Relaxed surfaces of Y3GaO6 (Cmc21)

Miller indices refer to the conventional cell with roughly a = 8.8 Å, b = 11.1 Å, c = 5.4 Å. A slab's termination, or an adsorbate's site, needn't be the most stable one. Unless it was free, the lattice is the bulk crystal's, which may come from another functional.

A (110) slab (4 Ga, 24 O and 12 Y atoms), relaxed in r2SCAN:
40
Lattice="5.403 0 0 0 7.0948 0 0 0 28.5809" pbc="T T F"
O 1.543 2.839 7.854
Y 2.294 0.817 8.128
O 1.426 5.972 8.088
Ga 2.244 4.4 8.583
O 4.033 4.521 8.928
O 3.98 0.804 9.37
Y 5.219 2.724 9.519
O 1.217 0.991 9.951
Y 5.394 6.154 10.03
O 1.303 4.235 10.268
O 4.036 2.847 11.419
Y 2.713 0.868 11.588
O 3.948 6.089 11.774
O 1.244 6.326 12.068
Y 2.477 4.482 12.165
O 1.42 2.477 12.796
Ga 5.004 2.633 12.996
O 4.034 1.157 13.598
Y 5.176 6.284 13.666
O 4.23 4.001 14.001
O 1.528 4.675 14.58
Y 2.475 2.392 14.915
O 1.333 0.424 14.983
Ga 2.302 6.042 15.585
O 4.121 6.199 15.785
Y 5.179 4.194 16.416
O 3.946 2.35 16.513
O 1.247 2.587 16.807
Y 0.011 0.713 16.992
O 1.334 5.829 17.162
O 4.005 4.441 18.313
O 3.919 0.59 18.629
Y 2.693 2.521 18.551
Y 2.518 5.951 19.062
O 1.278 0.777 19.211
O 1.331 4.155 19.653
Ga 4.945 4.276 19.998
Y 4.995 0.764 20.453
O 4.127 2.703 20.493
O 4.244 5.837 20.727

A (221) slab (8 Ga, 48 O and 24 Y atoms), relaxed in r2SCAN with the first 35 atoms held:
80
Lattice="7.0948 0 0 1.5809 12.8299 0 0 0 26.4566" pbc="T T F"
Y 4.489 0.548 11.125
O 7.495 5.654 11.066
Ga 6.014 6.787 11.079
O 2.321 8.656 11.209
Y 6.318 3.609 11.353
O 4.684 5.563 11.554
Y 7.788 10.182 11.573
Y 0.888 0.391 11.837
Y 2.357 6.54 11.785
Ga 2.662 3.071 11.873
O 6.204 8.401 11.931
Y 4.186 9.601 12.013
O 5.759 11.379 12.144
O 6.066 1.573 12.253
O 2.61 11.055 12.472
O 2.917 1.411 12.684
O 2.472 4.521 12.981
O 6.354 3.972 13.516
O 3.992 7.541 13.475
O 1.18 7.136 13.762
Y 4.489 5.098 14.037
O 7.495 10.205 13.979
Ga 6.014 11.338 13.991
O 0.74 0.377 14.122
Y 6.318 8.16 14.266
Y 6.207 1.903 14.485
O 4.684 10.114 14.467
Y 0.888 4.942 14.749
Y 2.357 11.091 14.697
O 4.623 0.121 14.844
Ga 2.662 7.622 14.786
Y 2.605 1.322 14.926
O 4.178 3.1 15.057
O 6.066 6.124 15.166
O 1.029 2.776 15.385
O 7.954 7.611 7.75
O 5.881 11.049 7.769
O 0.445 1.211 7.979
O 2.696 10.859 7.99
O 2.435 4.097 8.241
Y 6.198 8.832 8.328
Ga 6.125 2.217 8.354
Y 7.895 11.907 8.398
O 4.683 1.196 8.587
Y 0.812 5.657 8.705
O 6.199 3.954 8.813
Ga 4.318 11.287 8.766
Y 2.38 1.996 8.855
Y 2.421 8.731 8.989
O 5.709 6.769 9.191
Y 4.161 5 9.278
O 7.682 9.817 9.391
O 2.656 6.509 9.559
O 4.478 9.58 9.65
O 4.136 12.781 9.9
O 7.932 12.293 10.493
O 4.016 3.037 10.556
O 1.208 2.594 10.733
O 2.882 5.938 15.512
O 2.472 9.056 15.851
O 6.36 8.543 16.349
O 3.966 12.132 16.317
O 8.225 11.708 16.502
O 5.876 1.974 16.844
Ga 4.395 3.118 16.945
Y 6.297 12.71 17.149
O 3.063 1.861 17.218
O 0.804 4.846 17.166
Y 4.466 9.609 17.183
Y 6.195 6.494 17.412
Y 0.849 2.593 17.562
Y 7.947 9.547 17.617
Ga 2.615 12.134 17.69
O 4.486 4.722 17.756
Y 2.673 6.153 17.753
O 4.302 7.552 17.914
O 6.12 10.784 18.042
O 0.95 7.432 18.253
O 2.772 10.431 18.354
O 0.638 0.766 18.604
